Relaxed structures from a DFT study of interstitial H in amorphous In-Ga oxide (In:Ga = 3:1)

They can include metastable forms and reference structures, such as a clean host or a free molecule. Learned potentials proposed many of the starting structures, and made any amorphous part.

A periodic cell (Ga18HIn54O108, charge +1), relaxed in r2SCAN:
181
Lattice="13.2832 0 0 0 13.2832 0 0 0 13.2832" pbc="T T T"
O 13.139 0.408 0.027
O 6.917 4.735 0.032
In 0.704 2.644 0.111
O 7.954 12.427 0.06
In 10.886 2.034 0.151
O 5.103 2.274 0.238
O 3.985 4.765 0.279
O 13.028 5.163 0.289
O 10.337 11.463 0.307
O 5.687 7.524 0.366
O 12.959 11.088 0.377
In 12.258 7.222 0.841
O 5.124 12.626 0.95
Ga 9.343 12.773 1.225
In 9.528 5.4 1.337
Ga 11.414 10.16 1.325
In 3.755 1.064 1.4
O 2.096 12.908 1.408
O 3.005 8.841 1.477
Ga 8.402 8.878 1.479
O 7.485 1.495 1.65
O 12.264 2.833 1.602
In 6.609 3.389 1.614
O 10.601 0.709 1.744
O 6.84 9.79 1.704
In 2.985 11.029 1.776
O 1.752 3.118 2.028
In 0.075 12.641 2
O 8.692 7.178 2.104
In 5.132 8.499 2.109
In 3.242 4.687 2.335
O 11.303 5.989 2.43
O 12.272 8.719 2.362
O 9.785 9.673 2.418
In 6.413 11.673 2.436
In 13.033 4.655 2.473
O 1.439 5.847 2.503
O 8.128 4.519 2.652
O 4.947 3.54 2.82
O 11.864 11.404 2.837
O 4.028 6.605 2.916
O 4.612 10.568 2.906
O 8.562 12.332 2.894
In 2.148 7.707 3.052
O 1.448 11.036 3.227
O 3.307 1.073 3.4
In 11.602 1.867 3.42
In 10.66 7.847 3.639
O 13.282 0.63 3.702
In 7.921 1.005 3.709
In 7.571 6.208 3.758
O 6.239 7.901 3.851
O 6.086 13.147 3.873
In 1.614 2.285 4.032
In 10.054 11.238 3.994
H 1.796 11.44 4.047
O 9.723 2.106 4.14
In 13.078 9.971 4.057
O 12.912 3.438 4.268
O 0.699 8.133 4.403
Ga 4.429 0.206 4.546
O 3.577 8.63 4.493
Ga 4.633 7.04 4.676
O 8.817 7.743 4.816
Ga 4.448 10.242 4.814
O 7.076 2.536 4.896
In 5.135 3.5 4.904
O 2.981 3.882 4.863
O 5.726 5.56 4.916
O 11.241 9.559 4.912
O 6.297 10.416 4.931
Ga 7.376 8.882 5.216
O 3.659 11.94 5.209
O 11.408 6.717 5.276
In 8.988 3.438 5.507
O 8.744 10.39 5.493
O 8.288 5.338 5.56
O 0.456 11.229 5.692
O 10.975 12.323 5.686
O 4.569 1.558 5.832
O 8.233 0.218 5.899
In 13.042 13.25 5.875
O 1.479 1.412 5.972
In 13.263 7.155 6.071
O 11.755 1.669 6.239
O 3.573 6.697 6.306
In 7.284 11.696 6.286
In 12.425 3.671 6.425
O 0.617 5.213 6.472
In 9.748 6.619 6.559
O 6.515 7.958 6.639
In 2.623 4.883 6.726
O 4.285 9.786 6.73
In 10.473 10.24 6.738
In 6.689 1.586 6.872
Ga 3.045 1.684 6.908
O 10.49 4.462 6.872
In 6.554 5.807 6.893
In 10.06 0.585 6.955
O 5.923 3.74 6.991
Ga 3.113 8.351 7.044
O 1.3 8.62 7.056
O 5.825 12.812 7.242
Ga 0.661 10.367 7.296
In 3.903 11.814 7.336
O 8.762 2.365 7.408
O 10.162 8.381 7.692
O 3.124 3.225 7.919
O 7.432 10.494 8.044
O 13.09 12.801 8.01
O 3.238 0.365 8.15
O 12.562 6.91 8.112
O 9.899 11.737 8.15
O 8.329 5.994 8.177
O 12.284 10.064 8.152
O 2.048 11.097 8.246
In 5.837 9.171 8.324
O 12.965 3.76 8.558
In 9.187 4.081 8.616
O 5.434 5.785 8.739
O 3.761 8.349 8.846
Ga 11.65 8.349 8.773
O 6.121 1.686 8.877
Ga 0.149 5.543 8.964
In 5.468 3.607 9.093
O 2.069 5.441 9.066
In 1.494 13.143 9.145
O 10.778 0.846 9.201
O 4.792 11.111 9.211
Ga 8.509 11.158 9.336
In 11.633 12.005 9.254
In 5.784 13.041 9.489
In 2.108 3.365 9.846
O 6.899 8.181 9.828
O 7.876 12.829 9.805
In 12.146 2.348 9.907
O 7.379 4.25 9.886
Ga 7.211 6.299 9.856
O 0.886 1.67 10.014
In 3.875 6.548 9.958
In 2.99 10.224 9.976
O 10.289 3.588 10.327
O 11.501 8.42 10.549
In 9.156 0.942 10.6
O 4.082 3.498 10.666
O 12.962 5.643 10.747
O 9.411 10.602 10.809
O 2.39 12.266 10.75
O 1.419 9.345 10.945
O 8.629 6.281 11.132
O 12.427 11.591 11.071
O 5.669 6.362 11.249
O 5.322 13.269 11.494
O 4.303 9.398 11.552
In 9.854 7.936 11.735
In 8.231 4.116 11.782
O 2.96 6.815 11.779
In 6.257 8.513 11.815
In 12.861 9.537 11.82
O 6.67 10.583 11.784
O 7.948 1.995 11.866
In 11.462 4.778 11.933
O 12.317 2.816 12.003
O 1.836 3.863 11.984
O 10.561 0.453 12.087
In 1.197 5.886 12.212
Ga 8.42 10.876 12.343
In 4.852 11.435 12.294
Ga 3.699 3.201 12.475
In 2.588 8.729 12.649
Ga 11.781 12.375 12.633
In 1.73 12.841 12.568
O 2.591 1.602 12.941
O 8.44 8.993 12.896
In 6.59 0.789 13.001
Ga 5.406 5.81 12.989
O 10.601 6.386 12.989
O 0.643 7.848 13.036
O 2.891 11.002 13.014
O 11.302 8.943 13.137
O 9.827 3.837 13.209

A periodic cell (Ga18HIn54O108, charge +1), relaxed in HSE06:
181
Lattice="13.2832 0 0 0 13.2832 0 0 0 13.2832" pbc="T T T"
O 13.149 0.402 0.038
O 6.887 4.701 0.002
O 7.981 12.425 0.044
In 10.882 2.054 0.133
In 0.701 2.642 0.101
O 5.092 2.25 0.238
O 3.978 4.751 0.269
O 13.039 5.173 0.282
O 10.382 11.487 0.34
O 5.665 7.514 0.365
O 12.986 11.097 0.378
In 12.265 7.231 0.836
O 5.154 12.623 0.947
Ga 9.357 12.769 1.227
In 9.564 5.417 1.346
Ga 11.43 10.168 1.332
In 3.771 1.013 1.381
O 2.103 12.876 1.426
O 3.002 8.824 1.473
Ga 8.421 8.885 1.513
O 12.263 2.845 1.576
In 6.603 3.4 1.611
O 10.553 0.767 1.731
O 7.46 1.512 1.658
O 6.853 9.776 1.761
In 2.966 10.988 1.788
O 1.725 3.146 2.034
In 0.083 12.634 2.009
O 8.75 7.192 2.144
In 5.138 8.487 2.116
In 3.245 4.689 2.321
O 11.334 5.985 2.42
O 12.261 8.715 2.367
O 9.799 9.696 2.436
In 6.41 11.664 2.443
In 13.057 4.651 2.459
O 1.454 5.847 2.514
O 8.119 4.558 2.614
O 4.967 3.599 2.827
O 11.878 11.407 2.848
O 4.027 6.604 2.926
O 4.608 10.56 2.9
O 8.574 12.345 2.897
In 2.16 7.699 3.063
O 1.447 11.018 3.24
O 3.335 1.091 3.373
In 11.589 1.887 3.381
In 10.66 7.861 3.642
O 13.254 0.643 3.681
In 7.923 1.01 3.702
In 7.581 6.211 3.765
O 6.245 7.881 3.852
O 6.096 13.139 3.864
In 1.614 2.28 4.009
In 10.062 11.246 4.005
In 13.073 9.968 4.064
H 1.79 11.418 4.059
O 9.731 2.1 4.168
O 12.891 3.435 4.25
O 0.705 8.139 4.394
Ga 4.436 0.21 4.532
O 3.597 8.628 4.495
Ga 4.637 7.031 4.683
O 8.815 7.747 4.831
Ga 4.457 10.243 4.816
O 7.077 2.528 4.896
In 5.14 3.502 4.905
O 2.989 3.856 4.869
O 5.727 5.558 4.943
O 11.24 9.579 4.915
O 6.303 10.408 4.949
Ga 7.372 8.874 5.229
O 3.684 11.943 5.21
O 11.407 6.753 5.28
In 8.973 3.437 5.514
O 8.75 10.4 5.504
O 8.287 5.335 5.553
O 0.441 11.245 5.688
O 10.965 12.341 5.7
O 4.576 1.556 5.82
O 8.226 0.222 5.93
O 1.49 1.389 5.92
In 13.036 13.263 5.869
In 13.269 7.161 6.063
O 11.773 1.676 6.282
O 3.548 6.692 6.299
In 7.288 11.694 6.295
In 12.405 3.688 6.407
O 0.609 5.215 6.428
In 9.745 6.621 6.549
O 6.505 7.948 6.644
In 2.602 4.876 6.697
O 4.28 9.791 6.735
In 10.473 10.232 6.742
In 10.063 0.613 6.939
In 6.687 1.584 6.873
Ga 3.037 1.691 6.876
O 10.478 4.475 6.853
In 6.554 5.796 6.904
O 5.933 3.727 7.003
Ga 3.109 8.354 7.036
O 1.303 8.641 7.023
Ga 0.667 10.384 7.289
In 3.909 11.821 7.338
O 5.832 12.806 7.251
O 8.768 2.384 7.407
O 10.184 8.369 7.682
O 3.085 3.227 7.885
O 13.119 12.8 8.008
O 3.218 0.368 8.113
O 12.607 6.932 8.116
O 12.294 10.065 8.142
O 7.418 10.495 8.052
O 8.324 5.988 8.173
O 2.056 11.101 8.246
O 9.92 11.7 8.18
In 5.825 9.172 8.311
O 12.912 3.792 8.53
In 9.198 4.092 8.614
O 5.431 5.761 8.748
O 3.754 8.346 8.835
Ga 11.665 8.351 8.77
O 6.128 1.672 8.873
Ga 0.144 5.541 8.972
In 5.501 3.595 9.109
O 2.059 5.423 9.074
In 1.508 13.171 9.145
O 10.776 0.856 9.211
O 4.779 11.126 9.217
In 11.663 12.022 9.23
Ga 8.524 11.124 9.338
In 5.815 13.028 9.489
In 2.135 3.366 9.836
O 6.844 8.175 9.827
O 7.894 12.79 9.835
In 12.139 2.38 9.889
O 7.395 4.255 9.894
Ga 7.21 6.304 9.86
In 3.867 6.552 9.938
O 0.878 1.711 9.954
In 2.975 10.239 9.974
O 10.308 3.639 10.314
O 11.489 8.42 10.544
In 9.168 0.898 10.62
O 4.091 3.444 10.659
O 12.965 5.637 10.752
O 9.333 10.507 10.83
O 2.342 12.279 10.763
O 1.41 9.382 10.966
O 8.611 6.308 11.143
O 12.37 11.574 11.068
O 5.643 6.359 11.247
O 4.261 9.403 11.54
O 5.364 13.244 11.494
O 2.936 6.817 11.744
In 9.846 7.957 11.745
In 8.238 4.118 11.784
In 6.186 8.49 11.802
In 12.846 9.538 11.808
O 7.972 1.988 11.859
In 11.47 4.791 11.936
O 6.616 10.527 11.881
O 12.316 2.824 11.992
O 1.844 3.848 11.98
O 10.576 0.461 12.095
In 1.199 5.872 12.201
In 4.837 11.442 12.306
Ga 8.37 10.841 12.358
Ga 3.697 3.177 12.475
In 2.57 8.719 12.64
Ga 11.791 12.378 12.641
In 1.718 12.817 12.596
O 8.465 8.994 12.946
In 6.607 0.792 13.003
O 2.578 1.586 12.964
Ga 5.397 5.797 12.983
O 10.61 6.398 12.984
O 0.643 7.835 13.025
O 2.906 11.008 13.031
O 11.323 8.954 13.14
O 9.83 3.859 13.204

A periodic cell (Ga18In54O108), relaxed in r2SCAN:
180
Lattice="13.2832 0 0 0 13.2832 0 0 0 13.2832" pbc="T T T"
O 6.934 4.739 0.033
O 7.981 12.464 0.011
O 13.167 0.387 0.057
In 10.88 2.036 0.138
In 0.708 2.605 0.117
O 5.118 2.292 0.241
O 3.992 4.777 0.285
O 13.011 5.183 0.291
O 12.911 11.069 0.311
O 10.296 11.445 0.27
O 5.713 7.517 0.374
In 12.241 7.23 0.84
O 5.201 12.659 0.958
Ga 9.339 12.759 1.222
In 9.521 5.401 1.338
Ga 11.385 10.159 1.323
In 3.797 1.05 1.405
O 2.164 12.942 1.425
O 3.051 8.788 1.465
Ga 8.373 8.861 1.48
O 12.262 2.831 1.588
In 6.613 3.402 1.621
O 10.536 0.749 1.73
O 7.48 1.513 1.66
O 6.819 9.796 1.7
In 2.905 10.982 1.851
O 1.733 3.142 2.035
In 0.141 12.539 2.044
O 8.633 7.154 2.087
In 5.13 8.494 2.11
In 3.233 4.701 2.341
O 11.288 5.978 2.436
O 12.227 8.708 2.358
O 9.747 9.652 2.421
In 13.033 4.654 2.465
O 1.432 5.863 2.49
In 6.398 11.664 2.478
O 8.14 4.505 2.673
O 4.957 3.583 2.826
O 11.752 11.446 2.779
O 4.015 6.608 2.941
O 4.592 10.572 2.92
O 1.206 10.901 2.897
O 8.54 12.328 2.884
In 2.132 7.731 3.05
O 3.355 1.137 3.411
In 11.607 1.843 3.39
In 10.677 7.859 3.649
O 0.002 0.624 3.699
In 7.927 1.01 3.704
In 7.565 6.207 3.76
O 6.231 7.904 3.86
O 6.092 13.16 3.894
In 1.612 2.278 4.025
In 10.039 11.23 3.987
In 13.123 10.001 4.059
O 9.743 2.082 4.169
O 12.905 3.432 4.259
O 0.673 8.109 4.4
O 3.56 8.636 4.524
Ga 4.431 0.223 4.56
Ga 4.625 7.045 4.687
O 8.818 7.746 4.809
Ga 4.43 10.259 4.824
O 7.08 2.541 4.898
In 5.134 3.501 4.908
O 2.982 3.886 4.874
O 5.725 5.564 4.928
O 11.268 9.576 4.899
O 6.296 10.42 4.929
Ga 7.377 8.885 5.217
O 11.403 6.719 5.287
O 3.716 11.964 5.258
In 8.991 3.446 5.495
O 8.748 10.387 5.499
O 8.287 5.343 5.565
O 0.435 11.225 5.721
O 10.973 12.324 5.691
O 8.234 0.218 5.902
O 4.582 1.568 5.858
In 13.069 13.243 5.862
O 1.491 1.425 5.972
In 13.263 7.154 6.075
O 11.78 1.663 6.253
O 3.584 6.694 6.324
In 7.285 11.697 6.29
In 12.428 3.666 6.417
O 0.617 5.21 6.475
In 9.744 6.63 6.562
O 6.525 7.959 6.644
In 2.623 4.883 6.735
O 4.294 9.79 6.744
In 10.505 10.255 6.725
In 10.07 0.599 6.934
In 6.697 1.587 6.883
Ga 3.047 1.689 6.92
O 10.493 4.463 6.867
In 6.554 5.808 6.898
O 5.932 3.738 7.003
Ga 3.121 8.356 7.045
O 1.309 8.616 7.063
Ga 0.678 10.364 7.305
O 5.851 12.82 7.279
O 8.766 2.372 7.4
In 3.917 11.826 7.36
O 10.173 8.395 7.688
O 3.132 3.229 7.934
O 7.431 10.488 8.044
O 13.108 12.834 8.014
O 12.564 6.912 8.115
O 3.24 0.376 8.169
O 8.333 5.999 8.178
O 12.297 10.069 8.159
O 9.902 11.724 8.158
In 5.834 9.172 8.328
O 2.057 11.1 8.267
O 12.959 3.764 8.556
In 9.193 4.084 8.611
O 5.437 5.784 8.745
Ga 11.657 8.358 8.776
O 6.156 1.685 8.904
O 3.765 8.351 8.853
Ga 0.148 5.543 8.965
In 5.473 3.602 9.101
O 2.069 5.443 9.066
O 10.77 0.86 9.188
O 4.803 11.111 9.221
In 11.646 12.024 9.23
In 1.5 13.144 9.171
Ga 8.524 11.118 9.339
In 5.811 13.033 9.515
O 6.896 8.184 9.832
O 7.897 12.785 9.847
In 12.146 2.351 9.907
In 2.111 3.375 9.862
O 7.384 4.254 9.884
Ga 7.21 6.303 9.859
O 0.89 1.682 10.02
In 3.879 6.552 9.965
In 3.006 10.234 9.998
O 10.295 3.605 10.326
In 9.162 0.928 10.603
O 11.525 8.402 10.552
O 4.086 3.509 10.677
O 12.973 5.635 10.75
O 9.397 10.502 10.804
O 2.394 12.267 10.775
O 1.427 9.36 10.961
O 12.419 11.599 11.042
O 8.629 6.29 11.125
O 5.672 6.362 11.252
O 5.321 13.266 11.509
O 4.315 9.4 11.566
In 9.851 7.957 11.726
In 8.245 4.124 11.776
O 2.956 6.819 11.778
In 6.273 8.521 11.826
In 12.86 9.552 11.832
O 6.682 10.59 11.802
O 7.966 2.001 11.862
In 11.468 4.786 11.941
O 12.323 2.819 12.004
O 1.834 3.867 12.001
O 10.6 0.456 12.063
In 1.196 5.892 12.228
Ga 8.447 10.874 12.352
In 4.877 11.435 12.354
Ga 3.701 3.208 12.489
Ga 11.797 12.37 12.627
In 1.765 12.832 12.608
In 2.593 8.736 12.659
O 2.614 1.613 12.946
O 8.421 8.979 12.902
In 6.602 0.799 13.007
Ga 5.42 5.811 12.994
O 10.585 6.389 12.985
O 0.64 7.856 13.043
O 11.281 8.938 13.13
O 2.923 10.997 13.064
O 9.829 3.841 13.207

A periodic cell (Ga18In54O108), relaxed in HSE06:
180
Lattice="13.2832 0 0 0 13.2832 0 0 0 13.2832" pbc="T T T"
O 6.907 4.707 0.008
O 7.995 12.461 0.01
O 13.172 0.378 0.062
In 10.882 2.053 0.126
In 0.708 2.604 0.109
O 5.105 2.268 0.242
O 3.99 4.763 0.278
O 13.021 5.19 0.287
O 12.922 11.072 0.306
O 10.319 11.457 0.29
O 5.693 7.511 0.376
In 12.246 7.236 0.836
O 5.217 12.658 0.953
Ga 9.353 12.757 1.224
In 9.55 5.413 1.347
Ga 11.394 10.163 1.329
In 3.801 1.015 1.39
O 2.166 12.92 1.432
O 3.05 8.776 1.465
Ga 8.386 8.864 1.509
O 12.268 2.838 1.568
In 6.605 3.409 1.618
O 10.502 0.793 1.721
O 7.458 1.529 1.669
O 6.829 9.782 1.756
In 2.893 10.957 1.858
O 1.725 3.15 2.038
O 8.679 7.163 2.118
In 5.131 8.489 2.121
In 0.143 12.533 2.052
In 3.238 4.696 2.33
O 11.313 5.973 2.427
O 12.216 8.702 2.36
O 9.758 9.667 2.437
In 13.048 4.651 2.455
O 1.445 5.851 2.505
In 6.397 11.663 2.472
O 8.129 4.537 2.639
O 4.974 3.626 2.834
O 11.756 11.452 2.782
O 4.013 6.6 2.948
O 4.59 10.576 2.915
O 1.198 10.899 2.897
O 8.553 12.341 2.888
In 2.144 7.715 3.056
O 3.376 1.138 3.389
In 11.597 1.859 3.36
O 13.26 0.633 3.683
In 7.929 1.016 3.697
In 10.678 7.876 3.653
In 7.575 6.209 3.765
O 6.237 7.883 3.86
O 6.105 13.151 3.884
In 1.615 2.267 4.003
In 10.048 11.238 3.996
In 13.129 10 4.065
O 9.748 2.081 4.189
O 12.887 3.429 4.243
O 0.687 8.116 4.393
Ga 4.443 0.223 4.549
O 3.588 8.635 4.506
Ga 4.628 7.035 4.69
O 8.819 7.75 4.82
Ga 4.441 10.259 4.825
O 7.082 2.533 4.9
In 5.141 3.503 4.911
O 2.992 3.86 4.879
O 11.274 9.598 4.898
O 5.725 5.562 4.954
O 6.302 10.409 4.952
Ga 7.374 8.876 5.229
O 11.404 6.756 5.29
O 3.744 11.966 5.262
In 8.977 3.445 5.502
O 8.756 10.397 5.508
O 8.287 5.342 5.557
O 0.422 11.241 5.718
O 10.964 12.34 5.707
O 4.591 1.566 5.846
O 8.229 0.222 5.933
O 1.503 1.401 5.925
In 13.065 13.255 5.858
In 13.27 7.16 6.067
O 11.796 1.67 6.288
O 3.556 6.692 6.315
In 7.292 11.693 6.3
In 12.41 3.683 6.399
O 0.61 5.212 6.431
In 9.743 6.631 6.55
In 2.603 4.877 6.704
O 6.52 7.95 6.652
O 4.287 9.789 6.748
In 10.508 10.25 6.726
O 10.482 4.474 6.846
In 10.073 0.625 6.918
In 6.696 1.585 6.884
Ga 3.043 1.694 6.89
In 6.557 5.799 6.909
O 5.943 3.729 7.014
Ga 3.116 8.356 7.047
O 1.311 8.636 7.033
Ga 0.684 10.381 7.298
O 5.858 12.812 7.286
O 8.774 2.39 7.4
In 3.922 11.828 7.362
O 10.197 8.384 7.674
O 3.095 3.232 7.9
O 13.133 12.831 8.014
O 3.223 0.376 8.132
O 12.608 6.934 8.119
O 12.306 10.069 8.149
O 7.42 10.489 8.053
O 8.332 5.993 8.174
O 9.922 11.687 8.186
In 5.826 9.172 8.318
O 2.065 11.102 8.267
O 12.906 3.795 8.529
In 9.204 4.095 8.61
O 5.437 5.765 8.756
O 3.759 8.346 8.848
Ga 11.671 8.361 8.773
O 6.154 1.673 8.896
Ga 0.143 5.542 8.975
In 5.505 3.594 9.116
O 2.06 5.427 9.075
O 10.771 0.869 9.203
O 4.79 11.123 9.226
In 11.671 12.038 9.209
In 1.513 13.172 9.167
Ga 8.536 11.094 9.342
In 5.837 13.022 9.513
O 6.845 8.178 9.835
In 12.141 2.382 9.89
In 2.137 3.378 9.852
O 7.4 4.259 9.893
Ga 7.209 6.308 9.866
O 7.911 12.758 9.865
O 0.884 1.723 9.961
In 3.875 6.558 9.953
In 2.99 10.25 10.002
O 10.313 3.651 10.315
O 11.508 8.41 10.548
In 9.174 0.887 10.625
O 4.095 3.463 10.669
O 12.972 5.632 10.756
O 9.329 10.438 10.827
O 2.349 12.281 10.784
O 1.419 9.395 10.985
O 12.361 11.582 11.039
O 8.614 6.311 11.136
O 5.649 6.362 11.255
O 5.357 13.243 11.506
O 4.281 9.405 11.558
O 2.932 6.822 11.749
In 9.845 7.969 11.738
In 8.251 4.123 11.779
In 6.217 8.505 11.821
In 12.845 9.555 11.825
O 7.982 1.993 11.853
In 11.475 4.794 11.945
O 6.64 10.547 11.891
O 12.322 2.824 11.993
O 1.841 3.858 11.997
O 10.605 0.462 12.081
In 1.195 5.882 12.218
Ga 8.409 10.848 12.372
In 4.862 11.443 12.363
Ga 3.699 3.189 12.487
Ga 11.798 12.367 12.633
In 1.751 12.814 12.628
In 2.579 8.728 12.654
O 8.438 8.978 12.942
In 6.614 0.801 13.009
O 2.6 1.602 12.958
Ga 5.414 5.803 12.992
O 10.593 6.394 12.982
O 0.642 7.842 13.037
O 11.295 8.942 13.133
O 2.933 11.003 13.077
O 9.832 3.857 13.204

A periodic cell (Ga18HIn54O108, charge +1), relaxed in r2SCAN:
181
Lattice="13.2832 0 0 0 13.2832 0 0 0 13.2832" pbc="T T T"
O 13.154 0.411 0.042
O 7.993 12.498 0.001
In 10.93 2.058 0.148
In 0.748 2.564 0.081
O 6.978 4.767 0.06
O 5.102 2.288 0.24
O 10.281 11.46 0.249
O 4.034 4.782 0.29
O 12.966 5.233 0.3
O 12.909 11.101 0.297
O 5.702 7.546 0.379
In 12.187 7.263 0.808
O 5.231 12.693 0.924
Ga 9.358 12.779 1.225
In 9.442 5.436 1.288
Ga 11.366 10.175 1.318
In 3.648 1.209 1.447
O 2.137 12.965 1.416
O 3.019 8.784 1.489
Ga 8.334 8.876 1.476
O 12.35 2.831 1.595
In 6.621 3.429 1.646
O 10.563 0.768 1.73
O 7.507 1.548 1.696
O 6.783 9.821 1.68
O 1.993 2.911 1.926
In 2.867 11.002 1.897
In 0.108 12.567 2.046
O 8.555 7.163 2.063
In 5.102 8.504 2.127
In 3.255 4.654 2.339
O 12.213 8.722 2.345
O 11.212 6.014 2.419
O 9.725 9.652 2.41
In 12.919 4.713 2.469
O 1.429 5.742 2.511
In 6.39 11.678 2.488
O 8.145 4.511 2.692
O 4.954 3.509 2.834
O 11.722 11.462 2.759
O 4.005 6.564 2.933
O 4.579 10.601 2.915
O 1.166 10.949 2.916
O 8.547 12.342 2.877
In 2.118 7.653 3.03
In 11.622 1.854 3.406
O 3.333 1.055 3.467
In 10.667 7.871 3.646
O 0.006 0.632 3.711
In 7.944 1.012 3.728
In 7.559 6.21 3.767
O 6.217 7.892 3.86
O 6.12 13.146 3.93
In 1.625 2.264 4.025
In 10.035 11.231 3.987
In 13.128 9.982 4.061
O 9.754 2.095 4.17
O 12.934 3.447 4.236
O 0.665 8.073 4.371
O 3.571 8.62 4.459
Ga 4.454 0.195 4.591
Ga 4.611 7.027 4.68
O 8.817 7.746 4.796
Ga 4.423 10.235 4.819
O 7.09 2.548 4.904
In 5.135 3.486 4.919
O 2.984 3.875 4.862
O 5.714 5.55 4.937
O 11.268 9.581 4.89
O 6.29 10.402 4.918
Ga 7.373 8.875 5.21
O 11.401 6.721 5.277
O 3.711 11.936 5.26
In 8.999 3.462 5.492
O 8.751 10.381 5.499
O 8.281 5.352 5.575
O 0.436 11.212 5.731
O 10.976 12.32 5.708
O 8.245 0.22 5.909
O 4.591 1.564 5.872
In 13.084 13.237 5.867
O 1.483 1.435 5.986
In 13.261 7.144 6.071
O 11.788 1.667 6.225
O 3.573 6.691 6.324
In 7.288 11.693 6.256
In 12.438 3.66 6.422
O 0.619 5.203 6.484
In 9.746 6.634 6.562
O 6.542 7.954 6.649
In 2.625 4.87 6.729
O 4.279 9.758 6.738
In 10.515 10.262 6.723
In 10.081 0.616 6.929
In 6.708 1.593 6.878
Ga 3.047 1.679 6.925
O 10.5 4.465 6.864
In 6.553 5.802 6.905
O 5.941 3.724 7.019
Ga 3.112 8.334 7.083
O 1.304 8.607 7.053
O 5.834 12.806 7.219
Ga 0.68 10.354 7.314
In 3.884 11.799 7.347
O 8.771 2.377 7.398
O 10.173 8.402 7.685
O 3.136 3.223 7.935
O 13.123 12.853 8.02
O 12.562 6.909 8.111
O 7.399 10.535 8.058
O 3.242 0.358 8.168
O 8.332 6 8.184
O 12.298 10.072 8.163
O 9.898 11.709 8.177
In 5.84 9.161 8.314
O 2.049 11.087 8.296
O 12.953 3.759 8.564
In 9.194 4.088 8.61
O 5.439 5.779 8.755
Ga 11.659 8.357 8.772
O 6.174 1.636 8.917
O 3.765 8.351 8.88
Ga 0.145 5.541 8.964
In 5.483 3.575 9.102
O 2.068 5.436 9.077
O 10.753 0.863 9.186
O 4.809 11.104 9.202
In 11.655 12.039 9.213
In 1.51 13.141 9.192
Ga 8.545 11.077 9.348
In 5.893 12.938 9.396
O 6.894 8.196 9.836
In 12.139 2.349 9.916
In 2.102 3.373 9.86
O 7.378 4.241 9.884
Ga 7.199 6.303 9.86
O 7.905 12.727 9.946
O 0.885 1.68 10.03
In 3.878 6.543 9.98
In 3.028 10.243 10.025
O 10.266 3.584 10.34
O 11.535 8.396 10.55
In 9.148 0.951 10.614
O 4.088 3.455 10.663
O 12.965 5.631 10.749
O 9.379 10.415 10.816
O 2.48 12.311 10.796
O 1.438 9.41 10.994
O 12.425 11.622 11.031
O 8.616 6.297 11.118
O 5.672 6.367 11.261
H 4.412 0.516 11.449
O 5.235 -0.001 11.452
O 4.322 9.41 11.605
In 9.819 8 11.688
In 8.245 4.113 11.769
O 2.935 6.823 11.783
In 6.286 8.541 11.828
In 12.85 9.564 11.824
O 6.667 10.659 11.777
O 7.901 1.991 11.862
In 11.448 4.808 11.939
O 12.339 2.849 12.001
O 1.851 3.886 12.025
O 10.598 0.488 12.062
In 1.169 5.904 12.235
Ga 8.444 10.896 12.351
Ga 3.704 3.242 12.481
In 4.885 11.376 12.486
Ga 11.784 12.388 12.611
In 1.717 12.776 12.617
In 2.581 8.73 12.681
O 2.657 1.551 12.799
O 8.375 8.998 12.895
Ga 5.451 5.834 13.011
O 10.54 6.419 12.96
O 0.618 7.872 13.043
In 6.626 0.832 13.129
O 11.253 8.975 13.112
O 2.912 10.989 13.106
O 9.834 3.842 13.207
